Relaxed structures from a DFT study of Ir on Nb's site at the coherent twin boundary on (112) in Nb (Im-3m)

They can include metastable forms and reference structures, such as a clean host or a free molecule. Learned potentials proposed many of the starting structures, and made any amorphous part.

A guest at one site (IrNb155), relaxed in r2SCAN with the slip held:
156
Lattice="0 -9.3442 0 8.5832 4.6721 0 0 0 35.1298" pbc="T T T"
Nb 0.503 -7.008 0.676
Nb 3.365 -7.008 0.673
Nb 0.502 -2.336 0.675
Nb 3.358 -2.336 0.674
Nb 6.22 -2.336 0.673
Nb 6.229 2.336 0.669
Nb 2.414 -4.672 2.024
Nb 5.282 -4.672 2.016
Nb 8.138 -4.67 2.018
Nb 2.414 0 2.024
Nb 5.282 0 2.016
Nb 8.138 -0.002 2.018
Nb 1.459 -7.008 3.378
Nb 1.463 -2.336 3.383
Nb 4.321 -2.336 3.374
Nb 7.178 -2.336 3.375
Nb 4.328 2.336 3.354
Nb 7.185 2.336 3.374
Nb 0.504 -4.674 4.735
Nb 3.366 -4.672 4.739
Nb 6.222 -4.668 4.729
Nb 0.504 0.002 4.735
Nb 3.366 0 4.739
Nb 6.222 -0.004 4.729
Nb 2.407 -7.008 6.062
Nb 2.395 -2.336 6.072
Nb 5.251 -2.336 6.074
Nb 8.122 -2.336 6.1
Nb 5.231 2.336 6.055
Nb 8.121 2.336 6.074
Nb 1.422 -4.7 7.397
Nb 4.294 -4.68 7.402
Nb 7.158 -4.693 7.375
Nb 1.422 0.028 7.397
Nb 4.294 0.008 7.402
Nb 7.158 0.021 7.375
Ir 0.577 -7.008 8.685
Nb 3.399 -7.008 8.759
Nb 0.603 -2.336 8.78
Nb 3.448 -2.336 8.773
Nb 6.369 -2.336 8.755
Nb 6.327 2.336 8.761
Nb 2.007 -4.713 10.105
Nb 4.888 -4.675 10.111
Nb 7.75 -4.644 10.096
Nb 2.007 0.041 10.105
Nb 4.888 0.003 10.111
Nb 7.75 -0.028 10.096
Nb 0.005 -7.008 11.429
Nb 2.877 -7.008 11.522
Nb 0.006 -2.336 11.482
Nb 2.864 -2.336 11.493
Nb 5.729 -2.336 11.479
Nb 5.728 2.336 11.503
Nb 0.945 -4.685 12.793
Nb 3.815 -4.67 12.809
Nb 6.679 -4.661 12.811
Nb 0.945 0.013 12.793
Nb 3.815 -0.002 12.809
Nb 6.679 -0.011 12.811
Nb 1.926 -7.008 14.149
Nb 1.935 -2.336 14.142
Nb 7.661 2.336 14.145
Nb 4.79 -2.336 14.163
Nb 7.65 -2.336 14.159
Nb 4.803 2.336 14.165
Nb 0.028 -4.676 15.502
Nb 2.891 -4.673 15.502
Nb 5.754 -4.671 15.514
Nb 0.028 0.004 15.502
Nb 2.891 0.001 15.502
Nb 5.754 -0.001 15.514
Nb 0.985 -7.008 16.857
Nb 3.852 -7.008 16.864
Nb 0.985 -2.336 16.852
Nb 3.84 -2.336 16.864
Nb 6.7 -2.336 16.868
Nb 6.711 2.336 16.86
Nb 1.931 -4.673 18.205
Nb 4.792 -4.674 18.214
Nb 7.655 -4.672 18.213
Nb 1.931 0.001 18.205
Nb 4.792 0.001 18.214
Nb 7.655 0 18.213
Nb 0.019 -7.008 19.559
Nb 2.879 -7.008 19.554
Nb 0.017 -2.336 19.556
Nb 2.876 -2.336 19.555
Nb 5.739 -2.336 19.559
Nb 5.741 2.336 19.561
Nb 0.972 -4.672 20.911
Nb 3.832 -4.673 20.913
Nb 6.695 -4.673 20.915
Nb 0.972 0 20.911
Nb 3.832 0 20.913
Nb 6.695 0 20.915
Nb 1.929 -7.008 22.267
Nb 1.927 -2.336 22.267
Nb 4.789 -2.336 22.268
Nb 7.651 -2.336 22.269
Nb 4.789 2.336 22.271
Nb 7.649 2.336 22.271
Nb 0.042 -4.672 23.614
Nb 2.902 -4.672 23.613
Nb 5.763 -4.672 23.615
Nb 0.042 0 23.614
Nb 2.902 0 23.613
Nb 5.763 0 23.615
Nb 0.984 -7.008 24.94
Nb 3.844 -7.008 24.94
Nb 0.985 -2.336 24.939
Nb 3.845 -2.336 24.938
Nb 6.706 -2.336 24.94
Nb 6.706 2.336 24.942
Nb 1.824 -4.672 26.323
Nb 4.686 -4.672 26.323
Nb 7.547 -4.672 26.322
Nb 1.824 0 26.323
Nb 4.686 0 26.323
Nb 7.547 0 26.322
Nb 0.392 -7.008 27.687
Nb 3.254 -7.008 27.688
Nb 0.393 -2.336 27.688
Nb 3.256 -2.336 27.689
Nb 6.116 -2.336 27.688
Nb 6.115 2.336 27.688
Nb 2.413 -4.671 29.071
Nb 5.273 -4.672 29.071
Nb 8.135 -4.672 29.071
Nb 2.413 -0.001 29.071
Nb 5.273 -0.001 29.071
Nb 8.135 0 29.071
Nb 1.469 -7.008 30.396
Nb 1.467 -2.336 30.397
Nb 4.33 -2.336 30.397
Nb 7.192 -2.336 30.395
Nb 4.33 2.336 30.396
Nb 7.19 2.336 30.395
Nb 0.495 -4.672 31.744
Nb 3.356 -4.672 31.743
Nb 6.218 -4.671 31.741
Nb 0.495 0 31.744
Nb 3.356 0 31.743
Nb 6.218 -0.001 31.741
Nb 2.404 -7.008 33.1
Nb 2.401 -2.336 33.099
Nb 5.262 -2.336 33.097
Nb 8.125 -2.336 33.097
Nb 5.263 2.336 33.095
Nb 8.123 2.336 33.096
Nb 1.446 -4.673 34.455
Nb 4.307 -4.672 34.452
Nb 7.17 -4.672 34.451
Nb 1.446 0.001 34.455
Nb 4.307 0 34.452
Nb 7.17 0 34.451

A guest at one site (IrNb155), relaxed in r2SCAN with the slip held:
156
Lattice="0 -9.3442 0 8.5832 4.6721 0 0 0 35.1298" pbc="T T T"
Nb 0.502 -7.007 0.667
Nb 3.363 -7.009 0.669
Nb 0.502 -2.337 0.667
Nb 3.363 -2.335 0.669
Nb 6.226 -2.331 0.673
Nb 6.226 2.331 0.673
Nb 2.428 -4.672 2.019
Nb 5.279 -4.672 2.013
Nb 8.134 -4.672 2.012
Nb 2.416 0 2.022
Nb 5.287 0 2.003
Nb 8.145 0 2.025
Nb 1.458 -7.007 3.366
Nb 1.458 -2.338 3.366
Nb 4.32 -2.332 3.378
Nb 7.186 -2.34 3.383
Nb 4.32 2.332 3.378
Nb 7.186 2.34 3.383
Nb 0.508 -4.672 4.73
Nb 3.375 -4.672 4.717
Nb 6.235 -4.672 4.722
Nb 0.516 0 4.723
Nb 3.354 0 4.72
Nb 6.196 0 4.72
Nb 2.384 -7.027 6.055
Nb 2.384 -2.317 6.055
Nb 5.255 -2.34 6.069
Nb 8.119 -2.337 6.055
Nb 5.255 2.34 6.069
Nb 8.119 2.337 6.055
Ir 1.437 0 7.333
Nb 1.44 -4.672 7.372
Nb 4.285 -4.672 7.373
Nb 7.202 -4.672 7.388
Nb 4.253 0 7.39
Nb 7.168 0 7.373
Nb 0.594 -7.039 8.722
Nb 0.594 -2.305 8.722
Nb 3.429 -7.013 8.751
Nb 3.429 -2.331 8.751
Nb 6.309 -2.334 8.752
Nb 6.309 2.334 8.752
Nb 2.017 -4.672 10.094
Nb 4.889 -4.672 10.119
Nb 7.712 -4.672 10.137
Nb 2.009 0 10.084
Nb 4.893 0 10.101
Nb 7.765 0 10.107
Nb 0.004 -7.012 11.481
Nb 2.862 -7.026 11.485
Nb 0.004 -2.332 11.481
Nb 2.862 -2.318 11.485
Nb 5.725 -2.336 11.498
Nb 5.725 2.336 11.498
Nb 0.951 -4.672 12.804
Nb 3.811 -4.672 12.812
Nb 6.665 -4.672 12.826
Nb 0.955 0 12.803
Nb 3.819 0 12.81
Nb 6.68 0 12.822
Nb 1.933 -7.011 14.149
Nb 1.933 -2.333 14.149
Nb 4.79 -2.334 14.158
Nb 7.655 -2.336 14.161
Nb 4.79 2.334 14.158
Nb 7.655 2.336 14.161
Nb 0.029 -4.672 15.509
Nb 2.889 -4.672 15.505
Nb 5.751 -4.672 15.514
Nb 0.031 0 15.511
Nb 2.888 0 15.512
Nb 5.749 0 15.516
Nb 0.984 -7.008 16.864
Nb 3.844 -7.007 16.867
Nb 0.984 -2.336 16.864
Nb 3.844 -2.337 16.867
Nb 6.706 -2.337 16.871
Nb 6.706 2.337 16.871
Nb 1.932 -4.672 18.209
Nb 4.794 -4.672 18.215
Nb 7.654 -4.672 18.219
Nb 1.931 0 18.213
Nb 4.793 0 18.215
Nb 7.655 0 18.215
Nb 0.018 -7.007 19.563
Nb 2.878 -7.007 19.559
Nb 0.018 -2.337 19.563
Nb 2.878 -2.337 19.559
Nb 5.74 -2.336 19.563
Nb 5.74 2.336 19.563
Nb 0.974 -4.672 20.917
Nb 3.834 -4.672 20.916
Nb 6.696 -4.672 20.919
Nb 0.974 0 20.917
Nb 3.835 0 20.916
Nb 6.696 0 20.918
Nb 1.93 -7.008 22.271
Nb 1.93 -2.336 22.271
Nb 4.79 -2.336 22.271
Nb 7.652 -2.336 22.274
Nb 4.79 2.336 22.271
Nb 7.652 2.336 22.274
Nb 0.042 -4.672 23.618
Nb 2.902 -4.672 23.616
Nb 5.764 -4.672 23.617
Nb 0.043 0 23.618
Nb 2.903 0 23.616
Nb 5.764 0 23.618
Nb 0.986 -7.008 24.943
Nb 3.847 -7.008 24.942
Nb 0.986 -2.336 24.943
Nb 3.847 -2.336 24.942
Nb 6.708 -2.337 24.943
Nb 6.708 2.337 24.943
Nb 1.827 -4.672 26.325
Nb 4.688 -4.672 26.324
Nb 7.549 -4.672 26.325
Nb 1.826 0 26.325
Nb 4.688 0 26.326
Nb 7.549 0 26.325
Nb 0.394 -7.009 27.69
Nb 3.254 -7.008 27.69
Nb 0.394 -2.335 27.69
Nb 3.254 -2.336 27.69
Nb 6.115 -2.337 27.689
Nb 6.115 2.337 27.689
Nb 2.412 -4.672 29.072
Nb 5.274 -4.672 29.075
Nb 8.135 -4.672 29.074
Nb 2.414 0 29.071
Nb 5.275 0 29.073
Nb 8.135 0 29.071
Nb 1.469 -7.008 30.398
Nb 1.469 -2.336 30.398
Nb 4.331 -2.336 30.398
Nb 7.191 -2.337 30.398
Nb 4.331 2.336 30.398
Nb 7.191 2.337 30.398
Nb 0.494 -4.672 31.743
Nb 3.356 -4.672 31.743
Nb 6.218 -4.672 31.745
Nb 0.496 0 31.742
Nb 3.359 0 31.741
Nb 6.218 0 31.74
Nb 2.401 -7.009 33.097
Nb 2.401 -2.335 33.097
Nb 5.262 -2.335 33.097
Nb 8.125 -2.336 33.097
Nb 5.262 2.335 33.097
Nb 8.125 2.336 33.097
Nb 1.45 -4.672 34.455
Nb 4.308 -4.672 34.453
Nb 7.167 -4.672 34.46
Nb 1.449 0 34.454
Nb 4.31 0 34.455
Nb 7.172 0 34.452

A guest at one site (IrNb155), relaxed in r2SCAN with the slip held:
156
Lattice="0 -9.3442 0 8.5832 4.6721 0 0 0 35.1298" pbc="T T T"
Nb 0.503 -7.008 0.675
Nb 3.364 -7.008 0.681
Nb 0.51 -2.336 0.68
Nb 3.371 -2.336 0.681
Nb 6.226 -2.336 0.672
Nb 6.234 2.336 0.654
Nb 2.416 -4.671 2.023
Nb 5.275 -4.675 2.025
Nb 8.145 -4.667 2.025
Nb 2.416 -0.001 2.023
Nb 5.275 0.003 2.025
Nb 8.145 -0.005 2.025
Nb 1.473 -7.008 3.396
Nb 1.455 -2.336 3.384
Nb 4.319 -2.336 3.364
Nb 7.184 -2.336 3.371
Nb 4.308 2.336 3.365
Nb 7.152 2.336 3.359
Nb 0.504 -4.676 4.718
Nb 3.351 -4.7 4.726
Nb 6.225 -4.67 4.72
Nb 0.504 0.004 4.718
Nb 3.351 0.027 4.726
Nb 6.225 -0.002 4.72
Ir 2.39 -7.008 6.043
Nb 5.238 -2.336 6.043
Nb 8.139 -2.336 6.049
Nb 5.215 2.336 6.046
Nb 2.388 -2.336 6.053
Nb 8.116 2.336 6.057
Nb 1.439 -4.688 7.35
Nb 1.439 0.016 7.35
Nb 4.279 -4.686 7.369
Nb 7.151 -4.678 7.368
Nb 4.279 0.014 7.369
Nb 7.151 0.006 7.368
Nb 0.596 -7.008 8.73
Nb 3.415 -7.008 8.706
Nb 3.446 -2.336 8.737
Nb 6.342 -2.336 8.744
Nb 6.278 2.336 8.739
Nb 0.576 -2.336 8.758
Nb 2.035 -4.68 10.098
Nb 4.89 -4.67 10.09
Nb 7.761 -4.671 10.1
Nb 2.035 0.008 10.098
Nb 4.89 -0.002 10.09
Nb 7.761 -0.001 10.1
Nb 0.012 -7.008 11.495
Nb 2.868 -7.008 11.486
Nb 0.011 -2.336 11.488
Nb 2.874 -2.336 11.478
Nb 5.739 -2.336 11.484
Nb 5.73 2.336 11.488
Nb 0.957 -4.673 12.815
Nb 3.819 -4.673 12.807
Nb 6.678 -4.669 12.81
Nb 0.957 0.001 12.815
Nb 3.819 0.001 12.807
Nb 6.678 -0.003 12.81
Nb 1.935 -7.008 14.154
Nb 1.932 -2.336 14.154
Nb 4.792 -2.336 14.151
Nb 7.653 -2.336 14.159
Nb 4.794 2.336 14.153
Nb 7.653 2.336 14.153
Nb 0.027 -4.673 15.513
Nb 2.888 -4.672 15.51
Nb 5.749 -4.672 15.51
Nb 0.027 0.001 15.513
Nb 2.888 0 15.51
Nb 5.749 0 15.51
Nb 0.982 -7.008 16.869
Nb 3.844 -7.008 16.866
Nb 0.982 -2.336 16.867
Nb 3.843 -2.336 16.864
Nb 6.704 -2.336 16.868
Nb 6.704 2.336 16.867
Nb 1.929 -4.672 18.215
Nb 4.789 -4.672 18.213
Nb 7.651 -4.672 18.215
Nb 1.929 -0.001 18.215
Nb 4.789 0 18.213
Nb 7.651 0 18.215
Nb 0.014 -7.008 19.563
Nb 2.875 -7.008 19.562
Nb 0.014 -2.336 19.563
Nb 2.875 -2.336 19.563
Nb 5.735 -2.336 19.562
Nb 5.735 2.336 19.561
Nb 0.97 -4.672 20.919
Nb 3.831 -4.672 20.918
Nb 6.692 -4.672 20.918
Nb 0.97 0 20.919
Nb 3.831 0 20.918
Nb 6.692 0 20.918
Nb 1.926 -7.008 22.273
Nb 1.926 -2.336 22.274
Nb 4.787 -2.336 22.273
Nb 7.648 -2.336 22.273
Nb 4.787 2.336 22.273
Nb 7.647 2.336 22.274
Nb 0.038 -4.672 23.619
Nb 2.9 -4.672 23.619
Nb 5.76 -4.672 23.619
Nb 0.038 0 23.619
Nb 2.9 0 23.619
Nb 5.76 0 23.619
Nb 0.982 -7.008 24.944
Nb 3.843 -7.008 24.945
Nb 0.982 -2.336 24.945
Nb 3.844 -2.336 24.945
Nb 6.704 -2.336 24.945
Nb 6.704 2.336 24.945
Nb 1.825 -4.673 26.327
Nb 4.686 -4.671 26.328
Nb 7.547 -4.672 26.327
Nb 1.825 0.001 26.327
Nb 4.686 -0.001 26.328
Nb 7.547 0 26.327
Nb 0.395 -7.008 27.694
Nb 3.257 -7.008 27.692
Nb 0.396 -2.336 27.692
Nb 3.256 -2.336 27.694
Nb 6.118 -2.336 27.694
Nb 6.118 2.336 27.693
Nb 2.416 -4.672 29.077
Nb 5.277 -4.672 29.076
Nb 8.138 -4.672 29.075
Nb 2.416 0 29.077
Nb 5.277 0 29.076
Nb 8.138 0 29.075
Nb 1.474 -7.008 30.4
Nb 1.472 -2.336 30.402
Nb 4.333 -2.336 30.402
Nb 7.195 -2.336 30.402
Nb 4.336 2.336 30.401
Nb 7.195 2.336 30.4
Nb 0.502 -4.672 31.745
Nb 3.361 -4.672 31.748
Nb 6.222 -4.672 31.746
Nb 0.502 0 31.745
Nb 3.361 0 31.748
Nb 6.222 0 31.746
Nb 2.407 -7.008 33.106
Nb 2.409 -2.336 33.106
Nb 5.265 -2.336 33.102
Nb 8.126 -2.336 33.105
Nb 5.269 2.336 33.103
Nb 8.133 2.336 33.1
Nb 1.449 -4.673 34.458
Nb 4.31 -4.672 34.46
Nb 7.176 -4.674 34.457
Nb 1.449 0.001 34.458
Nb 4.31 0 34.46
Nb 7.176 0.002 34.457

A guest at one site (IrNb155), relaxed in r2SCAN with the slip held:
156
Lattice="0 -9.3442 0 8.5832 4.6721 0 0 0 35.1298" pbc="T T T"
Nb 0.503 -7.008 0.666
Nb 3.352 -7.036 0.677
Nb 0.503 -2.336 0.666
Nb 3.352 -2.308 0.677
Nb 6.225 -2.34 0.67
Nb 6.225 2.34 0.67
Nb 2.413 -4.672 2
Nb 5.262 -4.672 2.002
Nb 8.165 -4.672 2.006
Ir 2.406 0 2.001
Nb 5.239 0 1.999
Nb 8.145 0 2.004
Nb 1.462 -7.038 3.331
Nb 1.462 -2.306 3.331
Nb 4.307 -2.33 3.345
Nb 7.173 -2.332 3.344
Nb 4.307 2.33 3.345
Nb 7.173 2.332 3.344
Nb 0.497 -4.672 4.695
Nb 3.356 -4.672 4.684
Nb 6.24 -4.672 4.704
Nb 0.506 0 4.692
Nb 3.347 0 4.663
Nb 6.217 0 4.692
Nb 2.387 -7.01 6.028
Nb 2.387 -2.334 6.028
Nb 5.242 -2.331 6.026
Nb 8.112 -2.336 6.029
Nb 5.242 2.331 6.026
Nb 8.112 2.336 6.029
Nb 1.44 0 7.345
Nb 1.437 -4.672 7.355
Nb 4.296 -4.672 7.352
Nb 7.154 -4.672 7.371
Nb 4.299 0 7.358
Nb 7.162 0 7.362
Nb 0.598 -7.01 8.737
Nb 3.458 -7.009 8.74
Nb 0.598 -2.335 8.737
Nb 3.458 -2.335 8.74
Nb 6.316 -2.337 8.738
Nb 6.316 2.337 8.738
Nb 2.027 -4.672 10.105
Nb 4.887 -4.672 10.104
Nb 7.75 -4.672 10.105
Nb 2.029 0 10.102
Nb 4.894 0 10.106
Nb 7.753 0 10.104
Nb 0.01 -7.009 11.488
Nb 2.871 -7.01 11.488
Nb 0.01 -2.336 11.488
Nb 2.871 -2.335 11.488
Nb 5.732 -2.337 11.49
Nb 5.732 2.337 11.49
Nb 0.954 -4.672 12.814
Nb 3.815 -4.672 12.814
Nb 6.676 -4.672 12.816
Nb 0.955 0 12.812
Nb 3.816 0 12.816
Nb 6.677 0 12.815
Nb 1.929 -7.008 14.159
Nb 1.929 -2.336 14.159
Nb 4.789 -2.336 14.16
Nb 7.651 -2.337 14.16
Nb 4.789 2.336 14.16
Nb 7.651 2.337 14.16
Nb 0.025 -4.672 15.515
Nb 2.885 -4.672 15.516
Nb 5.747 -4.672 15.516
Nb 0.025 0 15.516
Nb 2.886 0 15.516
Nb 5.747 0 15.516
Nb 0.981 -7.008 16.872
Nb 3.842 -7.008 16.872
Nb 0.981 -2.336 16.872
Nb 3.842 -2.336 16.872
Nb 6.703 -2.336 16.872
Nb 6.703 2.336 16.872
Nb 1.928 -4.672 18.219
Nb 4.789 -4.672 18.219
Nb 7.651 -4.672 18.22
Nb 1.928 0 18.22
Nb 4.789 0 18.22
Nb 7.651 0 18.219
Nb 0.015 -7.008 19.568
Nb 2.876 -7.008 19.568
Nb 0.015 -2.336 19.568
Nb 2.876 -2.336 19.568
Nb 5.737 -2.336 19.568
Nb 5.737 2.336 19.568
Nb 0.971 -4.672 20.924
Nb 3.832 -4.672 20.924
Nb 6.693 -4.672 20.924
Nb 0.971 0 20.924
Nb 3.832 0 20.924
Nb 6.693 0 20.924
Nb 1.928 -7.008 22.28
Nb 1.928 -2.336 22.28
Nb 4.789 -2.336 22.28
Nb 7.65 -2.336 22.28
Nb 4.789 2.336 22.28
Nb 7.65 2.336 22.28
Nb 0.041 -4.672 23.626
Nb 2.902 -4.672 23.626
Nb 5.763 -4.672 23.625
Nb 0.041 0 23.626
Nb 2.903 0 23.626
Nb 5.763 0 23.625
Nb 0.985 -7.008 24.951
Nb 3.847 -7.008 24.952
Nb 0.985 -2.336 24.951
Nb 3.847 -2.336 24.952
Nb 6.708 -2.337 24.951
Nb 6.708 2.337 24.951
Nb 1.829 -4.672 26.335
Nb 4.69 -4.672 26.335
Nb 7.551 -4.672 26.335
Nb 1.829 0 26.332
Nb 4.691 0 26.335
Nb 7.552 0 26.333
Nb 0.399 -7.008 27.699
Nb 3.258 -7.009 27.701
Nb 0.399 -2.336 27.699
Nb 3.258 -2.335 27.701
Nb 6.119 -2.336 27.7
Nb 6.119 2.336 27.7
Nb 2.417 -4.672 29.086
Nb 5.276 -4.672 29.083
Nb 8.138 -4.672 29.088
Nb 2.417 0 29.086
Nb 5.279 0 29.085
Nb 8.142 0 29.082
Nb 1.473 -7.009 30.409
Nb 1.473 -2.335 30.409
Nb 4.333 -2.336 30.411
Nb 7.198 -2.335 30.408
Nb 4.333 2.336 30.411
Nb 7.198 2.335 30.408
Nb 6.226 0 31.737
Nb 0.504 -4.672 31.757
Nb 3.365 -4.672 31.756
Nb 6.222 -4.672 31.752
Nb 0.497 0 31.756
Nb 3.359 0 31.762
Nb 2.401 -7.009 33.111
Nb 2.401 -2.335 33.111
Nb 5.261 -2.333 33.115
Nb 8.128 -2.341 33.111
Nb 5.261 2.333 33.115
Nb 8.128 2.341 33.111
Nb 7.144 0 34.445
Nb 1.45 -4.672 34.464
Nb 4.31 -4.672 34.455
Nb 7.174 -4.672 34.457
Nb 1.462 0 34.49
Nb 4.302 0 34.458

A guest at one site (IrNb155), relaxed in r2SCAN with the slip held:
156
Lattice="0 -9.3442 0 8.5832 4.6721 0 0 0 35.1298" pbc="T T T"
Ir 0.498 -7.008 0.657
Nb 3.327 -7.008 0.654
Nb 0.498 -2.336 0.657
Nb 3.349 -2.336 0.656
Nb 6.252 -2.336 0.66
Nb 6.23 2.336 0.658
Nb 2.403 -4.673 1.989
Nb 5.267 -4.677 1.99
Nb 8.14 -4.643 1.982
Nb 2.403 0.001 1.989
Nb 5.267 0.004 1.99
Nb 8.14 -0.029 1.982
Nb 1.438 -7.008 3.308
Nb 1.452 -2.336 3.333
Nb 7.183 -2.336 3.338
Nb 4.31 2.336 3.34
Nb 7.176 2.336 3.343
Nb 4.337 -2.336 3.352
Nb 0.5 -4.673 4.685
Nb 3.354 -4.677 4.683
Nb 6.223 -4.671 4.683
Nb 0.5 0.001 4.685
Nb 3.354 0.005 4.683
Nb 6.223 -0.001 4.683
Nb 2.385 -7.008 6.031
Nb 2.38 -2.336 6.031
Nb 5.239 -2.336 6.048
Nb 8.106 -2.336 6.024
Nb 5.244 2.336 6.035
Nb 8.101 2.336 6.03
Nb 1.441 -4.671 7.359
Nb 4.3 -4.671 7.359
Nb 7.164 -4.672 7.356
Nb 1.441 -0.001 7.359
Nb 4.3 -0.002 7.359
Nb 7.164 0 7.356
Nb 0.598 -7.008 8.738
Nb 3.459 -7.008 8.737
Nb 0.594 -2.336 8.738
Nb 3.454 -2.336 8.742
Nb 6.317 -2.336 8.739
Nb 6.319 2.336 8.741
Nb 2.028 -4.673 10.108
Nb 4.89 -4.672 10.108
Nb 7.751 -4.671 10.106
Nb 2.028 0.001 10.108
Nb 4.89 0 10.108
Nb 7.751 -0.001 10.106
Nb 0.012 -7.008 11.489
Nb 2.873 -7.008 11.49
Nb 0.009 -2.336 11.49
Nb 2.872 -2.336 11.49
Nb 5.733 -2.336 11.49
Nb 5.733 2.336 11.491
Nb 0.954 -4.672 12.816
Nb 3.815 -4.672 12.817
Nb 6.676 -4.672 12.815
Nb 0.954 0 12.816
Nb 3.815 0 12.817
Nb 6.676 0 12.815
Nb 1.929 -7.008 14.162
Nb 1.929 -2.336 14.161
Nb 4.79 -2.336 14.162
Nb 7.651 -2.336 14.162
Nb 4.79 2.336 14.163
Nb 7.651 2.336 14.161
Nb 0.025 -4.672 15.518
Nb 2.885 -4.672 15.518
Nb 5.747 -4.672 15.518
Nb 0.025 0 15.518
Nb 2.885 0 15.518
Nb 5.747 0 15.518
Nb 0.981 -7.008 16.874
Nb 3.842 -7.008 16.874
Nb 0.981 -2.336 16.873
Nb 3.842 -2.336 16.874
Nb 6.703 -2.336 16.874
Nb 6.703 2.336 16.873
Nb 1.928 -4.672 18.222
Nb 4.79 -4.672 18.222
Nb 7.651 -4.672 18.222
Nb 1.928 0 18.222
Nb 4.79 0 18.222
Nb 7.651 0 18.222
Nb 0.015 -7.008 19.57
Nb 2.876 -7.008 19.57
Nb 0.015 -2.336 19.571
Nb 2.876 -2.336 19.57
Nb 5.737 -2.336 19.57
Nb 5.737 2.336 19.57
Nb 0.971 -4.672 20.926
Nb 3.832 -4.672 20.926
Nb 6.694 -4.672 20.926
Nb 0.971 0 20.926
Nb 3.832 0 20.926
Nb 6.694 0 20.926
Nb 1.928 -7.008 22.282
Nb 1.928 -2.336 22.282
Nb 4.789 -2.336 22.281
Nb 7.65 -2.336 22.282
Nb 4.789 2.336 22.282
Nb 7.651 2.336 22.282
Nb 0.042 -4.672 23.628
Nb 2.903 -4.672 23.628
Nb 5.764 -4.672 23.627
Nb 0.042 0 23.628
Nb 2.903 0 23.628
Nb 5.764 0 23.627
Nb 0.984 -7.008 24.954
Nb 3.846 -7.008 24.954
Nb 0.987 -2.336 24.954
Nb 3.846 -2.336 24.952
Nb 6.706 -2.336 24.954
Nb 6.707 2.336 24.954
Nb 1.828 -4.673 26.338
Nb 4.689 -4.672 26.336
Nb 7.551 -4.671 26.336
Nb 1.828 0.001 26.338
Nb 4.689 0 26.336
Nb 7.551 -0.001 26.336
Nb 0.398 -7.008 27.706
Nb 3.262 -7.008 27.705
Nb 0.402 -2.336 27.705
Nb 3.26 -2.336 27.702
Nb 6.121 -2.336 27.707
Nb 6.125 2.336 27.702
Nb 2.415 -4.672 29.088
Nb 5.28 -4.674 29.084
Nb 8.138 -4.673 29.085
Nb 2.415 0 29.088
Nb 5.28 0.002 29.084
Nb 8.138 0.001 29.085
Nb 1.473 -7.008 30.42
Nb 1.478 -2.336 30.413
Nb 4.335 -2.336 30.408
Nb 7.195 -2.336 30.412
Nb 4.34 2.336 30.396
Nb 7.199 2.336 30.413
Nb 0.496 -4.673 31.759
Nb 3.357 -4.673 31.76
Nb 6.225 -4.667 31.761
Nb 0.496 0.001 31.759
Nb 3.357 0.001 31.76
Nb 6.225 -0.005 31.761
Nb 2.396 -7.008 33.105
Nb 2.403 -2.336 33.101
Nb 5.269 -2.336 33.104
Nb 8.141 -2.336 33.136
Nb 5.242 2.336 33.091
Nb 8.127 2.336 33.111
Nb 1.439 -4.701 34.462
Nb 4.312 -4.668 34.454
Nb 7.176 -4.671 34.455
Nb 1.439 0.029 34.462
Nb 4.312 -0.004 34.454
Nb 7.176 -0.001 34.455
